Relaxed structures from a DFT study of interstitial W in GaN (P63mc)

They can include metastable forms and reference structures, such as a clean host or a free molecule. Learned potentials proposed many of the starting structures, and made any amorphous part.

A periodic cell (Ga150N150W, charge +4), relaxed in DD-r2SCAN (18.4% exact exchange):
301
Lattice="15.8551 0 0 -7.9275 13.7309 0 0 0 15.4707" pbc="T T T"
Ga 6.176 9.249 1.639
N 4.605 10.157 1.823
N 0.002 1.827 1.944
N 3.176 1.828 1.939
N 6.342 1.81 1.936
N 9.523 1.803 1.934
N 12.69 1.824 1.941
N 7.943 4.442 1.896
N -1.582 4.575 1.939
N 1.589 4.577 1.944
N 4.766 4.572 1.948
N 11.1 4.573 1.941
N -3.167 7.324 1.941
N 0.009 7.321 1.941
N 3.201 7.323 1.95
N -4.632 10.123 1.896
N -1.556 10.074 1.934
N 1.576 10.067 1.94
N -6.333 12.81 1.948
N -3.153 12.825 1.936
N 0.006 12.812 1.935
N 3.169 12.824 1.94
N 6.356 12.789 1.95
N 6.414 7.29 2.002
N 9.502 7.329 1.96
N 7.992 10.023 2.002
Ga 8.006 6.183 2.438
Ga 9.746 9.198 2.438
Ga 1.588 0.93 2.573
Ga 4.758 0.914 2.574
Ga 7.931 0.902 2.57
Ga 11.107 0.912 2.576
Ga 14.275 0.92 2.576
Ga 6.318 3.611 2.572
Ga 9.558 3.599 2.569
Ga 0 3.661 2.576
Ga 3.16 3.652 2.573
Ga 12.7 3.654 2.572
Ga -1.571 6.398 2.572
Ga 1.584 6.4 2.576
Ga 4.739 6.373 2.605
Ga 11.138 6.385 2.584
Ga -3.095 9.146 2.569
Ga 0.007 9.148 2.576
Ga 3.134 9.149 2.578
Ga -4.724 11.946 2.572
Ga -1.572 11.903 2.57
Ga 1.585 11.9 2.571
Ga 4.743 11.934 2.578
Ga 7.948 11.932 2.605
W 7.476 8.499 3.547
N 7.894 6.542 4.44
N 9.38 9.116 4.44
N 1.584 0.937 4.516
N 4.752 0.918 4.519
N 7.927 0.919 4.515
N 11.097 0.924 4.52
N 14.265 0.922 4.52
N -0.008 3.666 4.518
N 3.152 3.652 4.516
N 6.332 3.671 4.517
N 9.506 3.683 4.511
N 12.68 3.665 4.516
N -1.591 6.409 4.516
N 1.577 6.409 4.52
N 4.707 6.369 4.542
N 11.099 6.407 4.524
N -3.193 9.149 4.511
N 3.176 9.149 4.523
N -0.008 9.151 4.52
N -4.77 11.904 4.517
N -1.589 11.899 4.515
N 1.588 11.898 4.518
N 4.763 11.898 4.523
N 7.936 11.962 4.542
N 6.338 9.156 4.721
Ga -0.006 1.844 5.161
Ga 3.168 1.832 5.161
Ga 6.341 1.815 5.16
Ga 9.509 1.824 5.158
Ga 12.681 1.84 5.159
Ga 4.714 4.519 5.178
Ga 7.919 4.513 5.164
Ga -1.588 4.578 5.158
Ga 1.57 4.575 5.161
Ga 11.111 4.566 5.166
Ga -3.156 7.318 5.166
Ga -0.01 7.321 5.159
Ga 3.127 7.321 5.186
Ga 9.574 7.288 5.228
Ga -4.706 10.108 5.164
Ga -1.582 10.076 5.158
Ga 1.562 10.075 5.162
Ga 4.64 10.136 5.233
Ga -3.158 12.824 5.16
Ga -0.001 12.816 5.152
Ga 3.154 12.833 5.162
Ga -6.314 12.881 5.178
Ga 6.322 12.854 5.186
Ga 6.214 7.077 5.367
Ga 8.077 10.303 5.367
N -0.003 1.833 7.1
N 3.169 1.832 7.1
N 6.34 1.837 7.096
N 9.507 1.839 7.094
N 12.68 1.835 7.097
N -1.591 4.58 7.097
N 1.582 4.578 7.1
N 4.75 4.579 7.112
N 7.92 4.602 7.083
N 11.093 4.582 7.1
N -3.178 7.325 7.1
N -0.006 7.324 7.097
N 3.168 7.325 7.121
N 9.504 7.328 7.13
N -4.782 10.063 7.083
N -1.596 10.07 7.094
N 1.583 10.068 7.1
N 4.748 10.074 7.139
N -6.347 12.82 7.112
N -3.178 12.814 7.096
N -0.004 12.818 7.091
N 3.171 12.818 7.1
N 6.339 12.816 7.121
N 6.33 7.305 7.201
N 7.937 10.089 7.201
Ga 1.583 0.932 7.747
Ga 4.753 0.917 7.737
Ga 7.924 0.914 7.733
Ga 11.095 0.924 7.734
Ga 14.264 0.934 7.744
Ga -0.006 3.665 7.738
Ga 3.155 3.655 7.747
Ga 6.333 3.657 7.745
Ga 9.516 3.66 7.738
Ga 12.686 3.662 7.739
Ga -1.586 6.405 7.739
Ga 1.567 6.403 7.744
Ga -3.169 9.152 7.738
Ga -0.009 9.152 7.734
Ga -4.757 11.91 7.745
Ga -1.586 11.903 7.733
Ga 1.577 11.905 7.733
Ga 4.707 6.382 7.812
Ga 7.942 6.394 7.804
Ga 11.115 6.398 7.758
Ga 9.531 9.148 7.804
Ga 3.148 9.152 7.77
Ga 6.321 9.166 7.789
Ga 4.746 11.921 7.77
Ga 7.925 11.956 7.812
N 1.583 0.918 9.684
N 4.753 0.917 9.675
N 7.925 0.916 9.671
N 11.097 0.921 9.671
N 14.268 0.921 9.681
N -0.003 3.663 9.678
N 3.167 3.662 9.684
N 6.342 3.665 9.681
N 9.507 3.667 9.675
N 12.682 3.664 9.677
N -1.589 6.408 9.677
N 1.58 6.406 9.681
N 4.752 6.406 9.729
N 7.926 6.409 9.725
N 11.096 6.409 9.689
N -3.179 9.156 9.675
N -0.006 9.152 9.671
N 3.168 9.154 9.705
N 6.34 9.155 9.722
N 9.511 9.154 9.725
N -4.76 11.898 9.681
N -1.588 11.901 9.671
N 1.581 11.903 9.67
N 4.755 11.902 9.705
N 7.927 11.905 9.729
Ga -0.002 1.837 10.318
Ga 3.17 1.831 10.316
Ga 6.341 1.824 10.308
Ga 9.509 1.829 10.304
Ga 12.68 1.835 10.312
Ga -1.587 4.577 10.313
Ga 1.579 4.575 10.318
Ga 4.75 4.561 10.329
Ga 7.926 4.562 10.329
Ga 11.101 4.572 10.314
Ga -3.166 7.323 10.314
Ga -0.006 7.324 10.312
Ga 3.15 7.318 10.328
Ga 9.525 7.316 10.342
Ga -4.744 10.078 10.329
Ga -1.586 10.073 10.304
Ga 1.568 10.078 10.306
Ga 4.744 10.076 10.339
Ga -6.331 12.829 10.329
Ga -3.166 12.819 10.308
Ga -0.004 12.818 10.307
Ga 3.154 12.826 10.306
Ga 6.336 12.836 10.328
Ga 6.336 7.322 10.352
Ga 7.925 10.075 10.352
N 6.342 1.827 12.25
N 9.511 1.828 12.245
N -1.585 10.072 12.245
N 1.571 10.077 12.245
N -3.168 12.817 12.25
N 3.157 12.824 12.245
N 0.001 1.832 12.26
N 3.172 1.83 12.258
N 12.684 1.831 12.256
N -1.585 4.576 12.256
N 1.585 4.575 12.26
N 4.755 4.571 12.268
N 7.927 4.568 12.271
N 11.102 4.575 12.256
N -3.168 7.321 12.256
N 0 7.323 12.256
N 3.164 7.313 12.265
N 6.342 7.33 12.321
N 9.52 7.319 12.285
N -4.75 10.074 12.27
N 4.751 10.072 12.305
N 7.922 10.065 12.321
N -6.338 12.82 12.268
N -0.002 12.816 12.25
N 6.348 12.826 12.265
Ga 1.587 0.926 12.891
Ga 4.757 0.915 12.882
Ga 7.927 0.913 12.88
Ga 11.096 0.923 12.88
Ga 14.271 0.931 12.893
Ga 6.334 3.645 12.882
Ga 9.526 3.648 12.875
Ga -0.001 3.662 12.89
Ga 3.162 3.655 12.891
Ga 12.691 3.659 12.886
Ga -1.581 6.403 12.886
Ga 1.572 6.399 12.893
Ga 4.734 6.39 12.886
Ga 7.945 6.388 12.882
Ga 11.118 6.396 12.889
Ga -3.153 9.149 12.875
Ga 3.129 9.141 12.856
Ga 9.539 9.149 12.882
Ga -0.008 9.152 12.88
Ga 6.328 9.162 12.894
Ga -4.746 11.915 12.882
Ga -1.584 11.901 12.88
Ga 1.578 11.904 12.883
Ga 4.746 11.943 12.856
Ga 7.931 11.928 12.886
N 1.587 0.921 14.838
N 4.756 0.916 14.828
N 7.93 0.913 14.828
N 11.101 0.927 14.825
N 14.275 0.917 14.841
N 6.332 3.648 14.828
N 9.535 3.645 14.82
N 0.002 3.66 14.835
N 3.167 3.658 14.838
N 12.692 3.659 14.833
N -1.58 6.402 14.833
N 1.586 6.402 14.841
N 4.746 6.391 14.848
N 11.112 6.4 14.843
N -3.146 9.143 14.82
N -0.009 9.145 14.825
N 3.109 9.129 14.795
N -4.75 11.915 14.828
N -1.583 11.899 14.828
N 1.588 11.898 14.832
N 7.937 11.917 14.848
N 4.747 11.966 14.795
N 7.956 6.375 14.854
N 9.556 9.146 14.854
N 6.323 9.165 15.025
Ga 4.566 10.179 15.321
Ga 7.94 4.501 15.411
Ga 6.352 7.214 15.38
Ga 9.544 7.305 15.442
Ga -4.684 10.096 15.411
Ga 8.027 10.115 15.38
Ga 0.002 1.837 15.468
Ga 3.175 1.829 15.463
Ga 6.342 1.812 15.459
Ga 9.517 1.817 15.457
Ga 12.687 1.833 15.464
Ga 4.746 4.545 15.468
Ga -1.58 4.573 15.464
Ga 1.581 4.571 15.468
Ga 11.113 4.562 15.46
Ga -3.151 7.317 15.46
Ga 0 7.319 15.464
Ga 3.154 7.314 15.469
Ga -1.572 10.072 15.457
Ga 1.544 10.072 15.464
Ga -6.32 12.84 15.468
Ga -3.155 12.825 15.459
Ga 0 12.816 15.46
Ga 3.148 12.85 15.464
Ga 6.341 12.834 15.469

A periodic cell (Ga150N150W, charge +3, net moment 1 μB), relaxed in DD-r2SCAN (18.4% exact exchange):
301
Lattice="15.8551 0 0 -7.9275 13.7309 0 0 0 15.4707" pbc="T T T"
Ga -0.003 1.832 0.002
Ga 6.333 1.832 0.003
Ga 9.506 1.839 0.004
Ga 12.68 1.843 0.003
Ga 1.558 4.546 0.015
Ga 4.744 4.549 0.008
Ga -1.598 4.574 0.003
Ga 7.941 4.554 0.007
Ga 11.098 4.577 0.001
Ga -3.182 7.325 0.004
Ga -0.054 7.321 0.026
Ga 9.539 7.322 0.007
Ga -4.762 10.076 0.003
Ga -1.613 10.08 0.019
Ga 1.523 10.105 0.032
Ga 7.945 10.093 0.008
Ga -3.179 12.82 0.001
Ga -0.023 12.834 0.019
Ga 3.145 12.863 0.026
Ga 6.355 12.855 0.015
Ga 6.467 7.251 0.125
Ga 2.975 7.266 0.171
Ga 4.708 10.267 0.171
N -0.003 1.832 1.941
N 3.167 1.837 1.937
N 6.335 1.839 1.941
N 9.506 1.835 1.944
N 12.679 1.834 1.944
N -1.591 4.58 1.944
N 4.749 4.597 1.935
N 7.923 4.581 1.944
N 11.093 4.58 1.942
N -3.178 7.327 1.944
N 9.507 7.325 1.944
N -4.767 10.071 1.941
N 7.907 10.065 1.935
N -6.349 12.816 1.937
N -3.177 12.819 1.941
N 1.578 4.582 1.952
N -0.007 7.326 1.964
N 3.145 7.323 2.034
N 6.341 7.324 2.002
N -1.594 10.073 1.956
N 1.573 10.077 1.969
N 4.743 10.092 2.034
N -0.008 12.821 1.956
N 3.165 12.82 1.964
N 6.334 12.819 1.952
Ga 1.582 0.917 2.576
Ga 4.751 0.917 2.577
Ga 7.921 0.923 2.584
Ga 11.092 0.932 2.587
Ga 14.266 0.929 2.582
Ga -0.014 3.657 2.582
Ga 3.162 3.658 2.581
Ga 6.341 3.662 2.581
Ga 9.514 3.661 2.582
Ga 12.678 3.665 2.581
Ga -1.603 6.405 2.587
Ga 1.541 6.388 2.645
Ga 4.748 6.398 2.627
Ga 7.953 6.393 2.616
Ga 11.099 6.406 2.582
Ga -3.181 9.155 2.584
Ga -0.019 9.159 2.604
Ga 3.138 9.173 2.641
Ga 6.346 9.166 2.627
Ga 9.512 9.154 2.581
Ga -4.761 11.904 2.577
Ga -1.596 11.906 2.588
Ga 1.571 11.913 2.604
Ga 4.751 11.948 2.645
Ga 7.926 11.909 2.581
N 1.583 0.916 4.516
N 4.755 0.915 4.517
N 7.926 0.917 4.524
N 11.095 0.921 4.525
N 14.266 0.92 4.52
N -0.006 3.661 4.52
N 3.17 3.661 4.518
N 6.339 3.663 4.518
N 9.512 3.663 4.521
N 12.68 3.663 4.522
N -1.592 6.407 4.525
N 7.931 6.406 4.539
N 11.097 6.408 4.521
N -3.173 9.154 4.524
N 0 9.158 4.545
N 9.51 9.155 4.518
N -4.758 11.901 4.517
N -1.589 11.902 4.527
N 1.582 11.898 4.545
N 7.927 11.901 4.518
N 1.577 6.406 4.569
N 4.75 6.409 4.555
N 3.165 9.157 4.574
N 6.337 9.159 4.555
N 4.753 11.907 4.569
Ga 0 1.831 5.153
Ga 3.17 1.825 5.151
Ga 6.339 1.827 5.152
Ga 9.509 1.835 5.159
Ga 12.682 1.836 5.158
Ga -1.592 4.576 5.158
Ga 1.579 4.559 5.16
Ga 4.755 4.561 5.16
Ga 7.929 4.568 5.16
Ga 11.097 4.578 5.157
Ga -3.177 7.324 5.159
Ga -0.022 7.326 5.169
Ga 3.163 7.322 5.19
Ga 6.35 7.318 5.165
Ga 9.521 7.325 5.16
Ga -4.755 10.074 5.152
Ga -1.596 10.075 5.162
Ga 1.574 10.076 5.19
Ga 4.753 10.076 5.19
Ga 7.94 10.079 5.16
Ga -6.337 12.819 5.151
Ga -3.174 12.817 5.156
Ga -0.01 12.821 5.162
Ga 3.158 12.833 5.169
Ga 6.354 12.83 5.16
N 0.003 1.829 7.095
N 3.173 1.824 7.093
N 6.343 1.822 7.094
N 9.512 1.831 7.102
N 12.684 1.832 7.101
N -1.587 4.576 7.101
N 1.583 4.561 7.095
N 4.758 4.559 7.099
N 7.931 4.571 7.099
N 11.099 4.577 7.1
N -3.172 7.324 7.102
N -0.014 7.325 7.106
N 6.353 7.316 7.103
N 9.52 7.323 7.099
N -4.749 10.072 7.094
N -1.584 10.071 7.106
N 7.943 10.076 7.099
N -6.335 12.817 7.093
N -3.168 12.814 7.1
N -0.001 12.813 7.106
N 3.162 12.826 7.106
N 6.355 12.825 7.095
N 3.171 7.325 7.16
N 1.595 10.064 7.159
N 4.755 10.068 7.16
Ga 1.587 0.914 7.726
Ga 4.758 0.911 7.728
Ga 7.929 0.915 7.731
Ga 11.098 0.929 7.737
Ga 14.273 0.927 7.729
Ga 3.166 3.646 7.722
Ga 6.354 3.645 7.721
Ga -0.008 3.653 7.729
Ga 9.518 3.659 7.733
Ga 12.683 3.662 7.732
Ga -1.598 6.401 7.737
Ga 1.551 6.382 7.705
Ga 4.782 6.381 7.707
Ga 7.947 6.396 7.724
Ga 11.103 6.404 7.733
Ga -0.019 9.147 7.737
Ga 6.378 9.145 7.707
Ga -3.17 9.153 7.731
Ga 3.173 9.153 7.744
Ga 9.533 9.152 7.721
Ga -4.752 11.901 7.728
Ga -1.588 11.901 7.737
Ga 1.582 11.92 7.737
Ga 4.761 11.943 7.705
Ga 7.938 11.912 7.722
N 1.539 6.369 9.64
N 4.766 11.959 9.64
N 1.586 0.915 9.672
N 4.761 0.911 9.675
N 7.935 0.911 9.677
N 11.099 0.921 9.683
N 14.272 0.929 9.673
N 3.164 3.648 9.669
N 6.363 3.639 9.665
N -0.01 3.652 9.673
N 9.519 3.658 9.678
N 12.683 3.662 9.677
N -1.59 6.404 9.683
N 4.792 6.365 9.655
N 7.946 6.397 9.671
N 11.104 6.404 9.678
N -3.163 9.149 9.677
N -0.01 9.143 9.687
N 6.397 9.144 9.655
N 9.543 9.146 9.665
N -4.751 11.898 9.675
N -1.579 11.896 9.685
N 1.59 11.914 9.687
N 7.935 11.913 9.669
N 3.196 9.139 9.947
Ga 3.155 7.18 10.174
Ga 4.872 10.154 10.174
Ga 0.003 1.829 10.306
Ga 3.172 1.815 10.304
Ga 6.349 1.813 10.306
Ga 9.514 1.833 10.311
Ga 12.686 1.838 10.309
Ga 1.57 4.543 10.3
Ga 4.771 4.513 10.261
Ga -1.591 4.571 10.309
Ga 7.939 4.565 10.302
Ga 11.102 4.575 10.308
Ga -3.172 7.321 10.311
Ga -0.016 7.31 10.312
Ga 6.369 7.307 10.26
Ga 9.529 7.319 10.302
Ga -4.738 10.072 10.306
Ga -1.599 10.07 10.317
Ga 1.508 10.114 10.285
Ga 7.991 10.088 10.261
Ga -6.327 12.822 10.304
Ga -3.168 12.813 10.31
Ga -0.008 12.826 10.317
Ga 3.174 12.835 10.312
Ga 6.363 12.846 10.3
N 3.155 7.145 12.121
N 4.902 10.172 12.121
N 4.771 4.475 12.218
N 6.353 7.317 12.233
N 8.023 10.108 12.218
N 0.005 1.828 12.252
N 3.173 1.814 12.251
N 6.351 1.808 12.253
N 9.513 1.828 12.257
N 12.685 1.832 12.256
N 1.577 4.549 12.25
N -1.586 4.575 12.256
N 7.928 4.571 12.254
N 11.099 4.577 12.254
N -3.169 7.325 12.257
N 0.004 7.322 12.264
N 9.518 7.325 12.254
N -4.733 10.073 12.253
N -1.581 10.068 12.263
N 1.546 10.092 12.301
N -6.327 12.822 12.251
N -3.163 12.811 12.255
N 0.004 12.812 12.263
N 3.174 12.812 12.264
N 6.362 12.836 12.25
W 3.239 9.114 12.359
Ga 4.788 6.253 12.737
Ga 6.491 9.204 12.737
Ga 1.587 0.914 12.887
Ga 4.759 0.905 12.888
Ga 7.932 0.913 12.895
Ga 11.1 0.932 12.891
Ga 14.275 0.937 12.89
Ga -0.016 3.646 12.89
Ga 3.153 3.624 12.882
Ga 6.373 3.617 12.886
Ga 9.522 3.657 12.887
Ga 12.681 3.663 12.889
Ga 1.535 6.348 12.896
Ga -1.6 6.398 12.891
Ga 7.956 6.391 12.88
Ga 11.107 6.401 12.887
Ga -0.049 9.134 12.935
Ga 9.567 9.149 12.886
Ga -3.167 9.151 12.895
Ga -4.747 11.903 12.888
Ga -1.586 11.9 12.899
Ga 7.951 11.934 12.882
Ga 1.579 11.952 12.935
Ga 4.783 11.973 12.896
Ga 4.648 8.301 14.126
N 1.58 0.918 14.832
N 4.752 0.921 14.832
N 7.92 0.925 14.839
N 11.092 0.931 14.835
N 14.266 0.928 14.833
N -0.013 3.658 14.833
N 3.164 3.677 14.829
N 6.332 3.682 14.831
N 9.513 3.662 14.831
N 12.678 3.665 14.832
N -1.603 6.405 14.835
N 1.532 6.387 14.838
N 7.951 6.394 14.831
N 11.098 6.407 14.831
N 4.732 6.487 14.822
N 6.261 9.135 14.822
N -3.183 9.155 14.839
N 9.49 9.152 14.831
N -4.764 11.901 14.832
N -1.59 11.903 14.842
N 7.91 11.898 14.829
N 4.748 11.956 14.838
N -0.019 9.152 14.862
N 3.129 9.178 14.91
N 1.578 11.917 14.862
Ga 3.167 1.826 15.469
Ga -6.34 12.821 15.469

A periodic cell (Ga150N150W, charge +2, net moment 2 μB), relaxed in DD-r2SCAN (18.4% exact exchange):
301
Lattice="15.8551 0 0 -7.9275 13.7309 0 0 0 15.4707" pbc="T T T"
Ga 9.506 1.837 0.001
Ga 4.732 4.541 0.004
Ga 7.921 4.558 0.019
Ga 11.092 4.58 0.001
Ga -3.181 7.326 0.001
Ga 9.526 7.337 0.019
Ga 7.947 10.108 0.004
Ga -3.169 12.814 -0.001
Ga 5.142 8.016 1.317
N 0.002 1.829 1.943
N 3.174 1.816 1.942
N 6.347 1.824 1.943
N 9.515 1.829 1.944
N 12.685 1.828 1.941
N -1.583 4.577 1.941
N 1.6 4.579 1.941
N 11.095 4.578 1.944
N -3.169 7.322 1.944
N 0.024 7.324 1.94
N 3.289 7.33 1.931
N 4.809 9.964 1.931
N -4.749 10.068 1.943
N -1.581 10.067 1.94
N 1.586 10.069 1.94
N -6.328 12.82 1.942
N -3.164 12.811 1.942
N 0.004 12.812 1.94
N 3.182 12.794 1.94
N 6.347 12.801 1.941
N 4.756 4.544 1.959
N 7.918 4.592 1.955
N 9.495 7.323 1.955
N 7.956 10.086 1.959
Ga 1.586 0.915 2.58
Ga 4.762 0.905 2.581
Ga 7.933 0.909 2.579
Ga 11.103 0.915 2.578
Ga 14.269 0.92 2.578
Ga 3.157 3.62 2.592
Ga 6.359 3.633 2.601
Ga -0.004 3.66 2.578
Ga 9.517 3.66 2.586
Ga 12.684 3.661 2.577
Ga -1.583 6.404 2.578
Ga 1.583 6.392 2.581
Ga 11.102 6.404 2.586
N 6.294 7.351 2.631
Ga -3.163 9.152 2.579
Ga -0.011 9.154 2.582
Ga 9.546 9.153 2.601
Ga -4.745 11.9 2.581
Ga -1.582 11.898 2.58
Ga 1.58 11.909 2.582
Ga 4.768 11.91 2.581
Ga 7.956 11.933 2.592
Ga 7.946 6.397 2.659
Ga 3.106 9.191 2.66
Ga 4.725 6.188 2.882
Ga 6.516 9.291 2.882
N 1.585 0.915 4.519
N 4.76 0.91 4.522
N 7.933 0.909 4.52
N 11.103 0.911 4.516
N 14.27 0.913 4.517
N 3.17 3.646 4.533
N 0.003 3.662 4.517
N 6.342 3.657 4.544
N 9.518 3.652 4.525
N 12.687 3.66 4.518
N -1.58 6.406 4.516
N 1.593 6.412 4.514
N 11.109 6.408 4.525
N -3.163 9.152 4.52
N 0.005 9.152 4.52
N 9.517 9.155 4.544
N -4.751 11.899 4.522
N -1.58 11.897 4.521
N 1.589 11.896 4.52
N 4.756 11.892 4.514
N 7.94 11.909 4.533
N 7.973 6.381 4.604
N 3.176 9.151 4.565
N 4.702 6.345 4.735
N 6.369 9.232 4.735
Ga 0.001 1.83 5.156
Ga 3.17 1.812 5.163
Ga 6.349 1.814 5.162
Ga 9.518 1.824 5.157
Ga 12.686 1.831 5.155
Ga -1.585 4.575 5.155
Ga 1.584 4.569 5.16
Ga 7.942 4.556 5.194
Ga 11.103 4.574 5.157
Ga -3.163 7.322 5.157
Ga -0.006 7.322 5.156
Ga 3.135 7.322 5.238
Ga 6.36 7.313 5.158
Ga 9.538 7.32 5.194
Ga -4.739 10.072 5.162
Ga -1.584 10.07 5.159
Ga 1.568 10.079 5.179
Ga 4.739 10.101 5.238
Ga -6.326 12.826 5.163
Ga -3.164 12.811 5.16
Ga 0 12.814 5.159
Ga 3.168 12.821 5.156
Ga 6.348 12.82 5.16
Ga 4.748 4.498 5.262
Ga 7.991 10.116 5.262
N 0.001 1.83 7.098
N 3.172 1.821 7.102
N 6.345 1.817 7.101
N 9.515 1.826 7.098
N 12.685 1.831 7.096
N -1.586 4.576 7.096
N 1.583 4.574 7.098
N 7.932 4.563 7.129
N 11.102 4.574 7.098
N -3.166 7.324 7.098
N -0.002 7.322 7.096
N 6.346 7.321 7.127
N 9.527 7.326 7.129
N -4.743 10.073 7.101
N -1.583 10.069 7.099
N 1.576 10.074 7.108
N -6.334 12.819 7.102
N -3.167 12.813 7.101
N 0.001 12.813 7.099
N 3.17 12.818 7.096
N 6.343 12.818 7.098
N 4.756 4.546 7.174
N 3.154 7.328 7.157
N 4.744 10.081 7.157
N 7.954 10.085 7.174
Ga 1.585 0.915 7.738
Ga 4.758 0.909 7.739
Ga 7.932 0.909 7.736
Ga 11.1 0.919 7.732
Ga 14.269 0.922 7.733
Ga -0.006 3.658 7.733
Ga 9.526 3.653 7.738
Ga 12.686 3.66 7.733
Ga -1.588 6.404 7.732
Ga 1.564 6.396 7.747
Ga 4.759 6.401 7.74
Ga 7.936 6.403 7.736
Ga 11.113 6.401 7.738
Ga -3.164 9.153 7.736
Ga -0.007 9.152 7.737
Ga 6.348 9.155 7.74
Ga -4.75 11.902 7.739
Ga -1.584 11.899 7.736
Ga 1.584 11.907 7.737
Ga 4.755 11.924 7.747
Ga 3.15 3.641 7.75
Ga 6.357 3.634 7.753
Ga 3.151 9.165 7.755
Ga 9.544 9.154 7.753
Ga 7.935 11.928 7.75
N 1.583 0.917 9.68
N 4.756 0.913 9.682
N 7.93 0.913 9.68
N 11.098 0.92 9.675
N 14.268 0.922 9.676
N 3.15 3.646 9.681
N 6.351 3.641 9.682
N -0.007 3.659 9.676
N 9.524 3.655 9.678
N 12.684 3.661 9.678
N -1.59 6.405 9.675
N 1.563 6.396 9.681
N 4.75 6.402 9.698
N 7.937 6.402 9.691
N 11.11 6.401 9.678
N -3.168 9.153 9.68
N -0.006 9.153 9.678
N 3.152 9.164 9.683
N 6.343 9.162 9.698
N 9.535 9.156 9.682
N -4.755 11.901 9.682
N -1.585 11.9 9.68
N 1.583 11.905 9.678
N 4.755 11.924 9.681
N 7.93 11.925 9.681
Ga -0.002 1.831 10.31
Ga 3.168 1.819 10.316
Ga 6.344 1.815 10.319
Ga 9.514 1.828 10.312
Ga 12.683 1.834 10.31
Ga 4.752 4.539 10.264
Ga -1.589 4.576 10.31
Ga 1.574 4.567 10.312
Ga 7.935 4.554 10.287
Ga 11.103 4.574 10.314
Ga -3.168 7.324 10.312
Ga -0.016 7.324 10.308
Ga 3.14 7.33 10.267
Ga 6.349 7.319 10.273
Ga 9.536 7.328 10.287
Ga -4.743 10.075 10.319
Ga -1.588 10.071 10.313
Ga 1.567 10.08 10.31
Ga 4.735 10.093 10.267
Ga 7.958 10.092 10.264
Ga -6.334 12.823 10.316
Ga -3.169 12.814 10.313
Ga -0.003 12.816 10.313
Ga 3.162 12.828 10.308
Ga 6.345 12.83 10.312
N 4.749 4.517 12.199
N 7.929 4.545 12.233
N 3.119 7.338 12.21
N 9.541 7.338 12.233
N 4.718 10.106 12.21
N 7.975 10.106 12.199
N -0.002 1.831 12.256
N 3.168 1.819 12.26
N 6.341 1.822 12.264
N 9.509 1.83 12.258
N 12.681 1.834 12.257
N -1.59 4.578 12.257
N 1.581 4.569 12.258
N 11.094 4.579 12.262
N -3.172 7.327 12.258
N -0.021 7.328 12.253
N 6.344 7.321 12.276
N -4.75 10.074 12.264
N -1.59 10.072 12.258
N 1.568 10.079 12.254
N -6.334 12.823 12.26
N -3.17 12.815 12.258
N -0.005 12.817 12.258
N 3.156 12.831 12.253
N 6.346 12.823 12.258
Ga 4.665 6.341 12.693
Ga 6.354 9.266 12.693
Ga 8.005 6.363 12.77
Ga 3.151 9.165 12.841
Ga 1.582 0.917 12.891
Ga 4.755 0.909 12.892
Ga 7.927 0.913 12.891
Ga 11.094 0.926 12.889
Ga 14.268 0.926 12.889
Ga 3.159 3.641 12.883
Ga 6.338 3.648 12.879
Ga -0.01 3.658 12.889
Ga 9.519 3.65 12.89
Ga 12.681 3.663 12.89
Ga -1.597 6.406 12.889
Ga 1.546 6.398 12.858
Ga 11.111 6.408 12.89
Ga -3.169 9.155 12.891
Ga -0.012 9.157 12.886
Ga 9.522 9.164 12.879
Ga -4.752 11.904 12.892
Ga -1.588 11.901 12.889
Ga 1.576 11.909 12.886
Ga 4.745 11.939 12.858
Ga 7.94 11.92 12.883
N 4.6 6.305 14.637
N 6.353 9.341 14.637
N 1.58 0.918 14.835
N 4.756 0.914 14.838
N 7.925 0.919 14.837
N 11.089 0.933 14.836
N 14.266 0.926 14.835
N 3.158 3.645 14.835
N -0.011 3.659 14.835
N 6.332 3.672 14.836
N 9.501 3.67 14.839
N 12.674 3.667 14.835
N -1.605 6.406 14.836
N 1.523 6.389 14.815
N 7.96 6.389 14.761
N 11.085 6.414 14.839
W 6.262 7.369 14.8
N -3.176 9.154 14.837
N -0.005 9.154 14.835
N 3.164 9.158 14.808
N 9.498 9.157 14.836
N -4.756 11.901 14.838
N -1.586 11.9 14.835
N 1.583 11.904 14.835
N 7.935 11.919 14.835
N 4.742 11.963 14.815
Ga 3.076 7.296 15.363
Ga 4.732 10.165 15.363
Ga -0.003 1.832 15.469
Ga 3.167 1.815 15.468
Ga 6.339 1.825 15.468
Ga 12.68 1.839 15.468
Ga -1.595 4.576 15.468
Ga 1.571 4.557 15.462
Ga -0.038 7.327 15.465
Ga -4.753 10.074 15.468
Ga -1.593 10.074 15.467
Ga 1.569 10.079 15.458
Ga -6.331 12.827 15.468
Ga -0.008 12.819 15.467
Ga 3.148 12.846 15.465
Ga 6.352 12.838 15.462
